Relaxed structures: Fm-3m YB12(111) on Fddd TiSi2(001)

3 cells of YB12(111) on 4 of TiSi2(001), with [11-2] along [110]; the film is strained by +4.2% and +3.6% in the plane and −0.6% along its normal. The learned potential PET-MAD placed the film on the substrate, for up to three pairs of terminations. DFT then relaxed up to 6 Å on each side of the interface, with the rest of the substrate held and the rest of the film rigid, and the same atoms of each slab alone.

The interface (108 B, 48 Si, 24 Ti and 9 Y atoms), relaxed in r2SCAN+rVV10:
189
Lattice="9.513 0 0 4.7149 8.2623 0 0 0 38.4" pbc="T T F"
Si 2.381 1.488 7.414
Si 7.138 1.488 7.414
Si 4.732 2.642 7.416
Si 9.489 2.642 7.416
Ti 7.11 4.13 7.392
Ti 11.866 4.13 7.392
Si 4.739 5.619 7.414
Si 9.495 5.619 7.414
Si 7.09 6.773 7.416
Si 11.846 6.773 7.416
Ti 9.467 8.261 7.392
Ti 14.224 8.261 7.392
Ti 2.377 -0.001 9.495
Ti 7.134 -0.001 9.495
Si 4.777 1.376 9.523
Si 9.534 1.376 9.523
Si 2.334 2.752 9.522
Si 7.091 2.752 9.522
Ti 4.735 4.131 9.495
Ti 9.491 4.131 9.495
Si 7.135 5.507 9.523
Si 11.891 5.507 9.523
Si 4.692 6.883 9.522
Si 9.448 6.883 9.522
Si 1.158 0.661 11.628
Si 5.915 0.661 11.628
Ti 3.556 2.065 11.63
Ti 8.313 2.065 11.63
Si 5.951 3.47 11.628
Si 10.708 3.47 11.628
Si 3.515 4.792 11.628
Si 8.272 4.792 11.628
Ti 5.913 6.197 11.63
Ti 10.67 6.197 11.63
Si 8.309 7.601 11.628
Si 13.065 7.601 11.628
Si 8.264 0.659 13.741
Ti 10.683 2.06 13.729
Si 10.646 4.787 13.744
Ti 8.296 6.187 13.742
Ti 13.045 6.195 13.744
Si 5.924 7.608 13.74
Si 3.538 0.661 13.769
Ti 5.918 2.072 13.778
Si 3.569 3.464 13.76
Si 8.324 3.471 13.766
Si 5.884 4.788 13.772
Si 10.66 7.606 13.762
Si 2.403 1.417 15.833
Si 9.46 2.697 15.831
Si 7.044 6.857 15.8
Si 11.783 6.863 15.823
Ti 9.487 0.017 15.882
Si 7.195 1.401 15.873
Si 4.66 2.781 15.931
Ti 11.838 4.121 15.903
Si 4.767 5.538 15.88
Si 9.5 5.454 15.876
Ti 7.099 4.129 15.966
Ti 9.452 8.215 15.953
Ti 7.258 8.234 17.928
Si 2.485 2.728 18.014
Ti 9.486 3.966 17.975
Si 11.964 5.571 17.951
Si 6.904 5.665 18.002
Si 4.795 6.941 17.986
Ti 11.788 8.227 17.981
Si 4.794 1.454 18.123
Si 6.963 2.714 18.094
Si 9.414 6.628 18.058
Si 9.702 1.263 18.186
Ti 4.691 4.252 18.197
B 10.969 6.41 19.69
B 7.829 6.454 19.741
B 1.387 0.813 19.836
B 10.812 2.665 19.765
B 9.359 5.48 19.792
B 3.111 3.514 19.949
B 3.1 5.303 19.945
B 14.06 8.124 19.936
B 7.812 0.792 19.986
B 4.622 2.65 20.005
B 7.864 2.739 19.968
B 6.182 3.549 19.971
B 6.176 5.278 19.956
B 4.6 6.203 19.963
B 10.921 8.202 19.981
B 4.566 0.816 20.057
B 9.398 3.708 20.134
B 7.68 8.216 20.115
B 10.42 5.344 21.276
B 5.734 8.133 21.345
B 5.758 0.754 21.443
B 7.355 1.715 21.418
B 5.742 2.579 21.433
B 10.516 3.48 21.417
B 2.523 4.415 21.398
B 5.728 6.259 21.39
B 7.285 7.143 21.42
Y 12.57 7.167 22.016
Y 3.071 1.748 22.059
Y 7.762 4.461 22.072
B 9.942 6.239 22.728
B 0.475 0.739 22.756
B 8.402 1.688 22.773
B 9.996 2.574 22.773
B 5.197 3.51 22.775
B 3.592 4.437 22.765
B 5.172 5.349 22.762
B 8.35 7.143 22.768
B 9.939 8.082 22.777
B 1.526 0.737 24.222
B 7.846 0.736 24.212
B 4.688 0.761 24.221
B 1.523 2.588 24.213
B 4.675 2.562 24.219
B 7.832 2.591 24.223
B 3.076 3.49 24.212
B 6.268 3.491 24.222
B 9.431 3.515 24.221
B 3.061 5.345 24.223
B 6.266 5.342 24.213
B 9.418 5.317 24.219
B 7.818 6.244 24.212
B 11.011 6.245 24.222
B 4.66 6.269 24.221
B 4.647 8.071 24.219
B 7.804 8.099 24.223
B 11.008 8.096 24.213
B 8.914 0.745 25.676
B 0.984 1.672 25.679
B 8.901 2.585 25.681
B 4.144 3.499 25.676
B 5.726 4.426 25.679
B 4.13 5.339 25.681
B 8.886 6.253 25.676
B 10.469 7.18 25.679
B 8.873 8.093 25.681
Y 6.266 1.666 26.367
Y 11.009 4.42 26.367
Y 6.238 7.174 26.367
B 3.626 0.747 27.043
B 2.037 1.671 27.041
B 3.622 2.584 27.036
B 8.368 3.501 27.043
B 6.78 4.426 27.041
B 8.364 5.338 27.036
B 3.598 6.255 27.043
B 11.523 7.18 27.041
B 13.107 8.092 27.036
B 1.498 0.733 28.488
B 4.694 0.726 28.502
B 7.856 0.759 28.493
B 1.481 2.581 28.502
B 4.693 2.588 28.488
B 7.847 2.556 28.493
B 3.085 3.513 28.493
B 6.241 3.487 28.488
B 9.437 3.48 28.502
B 3.077 5.31 28.493
B 6.223 5.336 28.502
B 9.435 5.342 28.488
B 4.667 6.234 28.502
B 10.983 6.242 28.488
B 7.828 6.267 28.493
B 4.665 8.096 28.488
B 7.819 8.064 28.493
B 10.966 8.09 28.502
B 2.591 0.773 29.952
B 4.12 1.671 29.958
B 2.58 2.551 29.961
B 7.334 3.528 29.952
B 8.863 4.425 29.958
B 7.323 5.305 29.961
B 12.077 6.282 29.952
B 13.605 7.179 29.958
B 12.066 8.059 29.961
Y 9.433 1.658 30.595
Y 4.662 4.412 30.595
Y 9.405 7.166 30.595
B 6.734 0.856 31.096
B 5.341 1.663 31.093
B 6.737 2.464 31.087
B 11.477 3.61 31.096
B 10.084 4.417 31.093
B 11.48 5.218 31.087
B 6.706 6.364 31.096
B 5.313 7.171 31.093
B 6.71 7.973 31.087

The strained slab of Fm-3m YB12(111) alone (108 B and 9 Y atoms), relaxed in r2SCAN+rVV10:
117
Lattice="9.513 0 0 4.7149 8.2623 0 0 0 25.6" pbc="T T F"
B 10.827 6.365 7.137
B 1.146 0.741 7.212
B 7.922 2.484 7.25
B 4.721 2.821 7.217
B 9.269 5.439 7.159
B 7.743 6.22 7.194
B 10.901 8.074 7.177
B 9.876 2.259 7.261
B 9.265 3.763 7.278
B 3.797 4.264 7.264
B 12.284 5.535 7.288
B 4.559 6.066 7.27
B 6.311 5.342 7.442
B 2.733 0.121 7.471
B 7.661 0.618 7.473
B 4.486 1.132 7.465
B 6.486 3.453 7.508
B 13.954 7.794 7.511
B 10.479 3.426 8.621
B 2.487 4.306 8.626
B 10.435 5.309 8.624
B 5.771 0.699 8.688
B 7.216 7.077 8.697
B 7.225 1.801 8.785
B 5.56 2.487 8.751
B 5.534 6.332 8.784
B 5.746 8.117 8.752
Y 2.98 1.713 9.505
Y 7.824 4.433 9.5
Y 12.452 7.113 9.501
B 9.919 0.748 10.12
B 8.325 1.713 10.119
B 9.924 2.576 10.083
B 5.099 3.471 10.12
B 3.512 4.38 10.085
B 5.066 5.329 10.117
B 9.906 6.189 10.074
B 8.312 7.111 10.085
B 9.9 8.028 10.083
B 1.457 0.716 11.566
B 4.62 0.741 11.565
B 7.777 0.716 11.556
B 4.607 2.542 11.563
B 7.763 2.57 11.568
B 10.968 2.568 11.557
B 3.007 3.47 11.556
B 6.2 3.47 11.566
B 9.363 3.495 11.565
B 6.197 5.322 11.557
B 9.349 5.296 11.563
B 12.506 5.325 11.568
B 4.592 6.249 11.565
B 7.75 6.224 11.556
B 10.942 6.225 11.566
B 7.736 8.079 11.568
B 10.94 8.076 11.557
B 14.092 8.05 11.563
B 8.846 0.725 13.02
B 10.428 1.652 13.023
B 8.832 2.564 13.025
B 4.075 3.479 13.02
B 5.658 4.406 13.023
B 4.062 5.318 13.025
B 8.818 6.233 13.02
B 10.401 7.16 13.023
B 8.805 8.072 13.025
Y 6.198 1.646 13.711
Y 10.94 4.4 13.711
Y 6.17 7.154 13.711
B 3.557 0.727 14.387
B 1.969 1.651 14.385
B 3.553 2.564 14.38
B 8.3 3.481 14.387
B 6.711 4.405 14.385
B 8.296 5.318 14.38
B 13.043 6.235 14.387
B 11.454 7.159 14.385
B 13.038 8.072 14.38
B 1.43 0.713 15.833
B 4.626 0.705 15.846
B 7.787 0.739 15.837
B 7.779 2.535 15.837
B 4.624 2.568 15.832
B 10.925 2.561 15.847
B 3.017 3.493 15.837
B 6.172 3.467 15.833
B 9.368 3.459 15.846
B 6.155 5.315 15.847
B 9.367 5.322 15.832
B 12.521 5.289 15.837
B 4.598 6.213 15.846
B 7.76 6.247 15.837
B 10.915 6.221 15.833
B 7.751 8.044 15.837
B 10.898 8.069 15.847
B 14.11 8.076 15.832
B 2.523 0.753 17.296
B 4.052 1.651 17.302
B 2.512 2.53 17.305
B 7.266 3.507 17.296
B 8.794 4.405 17.302
B 7.255 5.285 17.305
B 12.008 6.261 17.296
B 13.537 7.159 17.302
B 11.997 8.039 17.305
Y 9.364 1.638 17.939
Y 4.594 4.392 17.939
Y 9.337 7.146 17.939
B 6.666 0.836 18.44
B 5.273 1.642 18.437
B 6.669 2.444 18.431
B 11.408 3.59 18.44
B 10.015 4.396 18.437
B 11.412 5.198 18.431
B 6.638 6.344 18.44
B 5.245 7.151 18.437
B 6.641 7.952 18.431
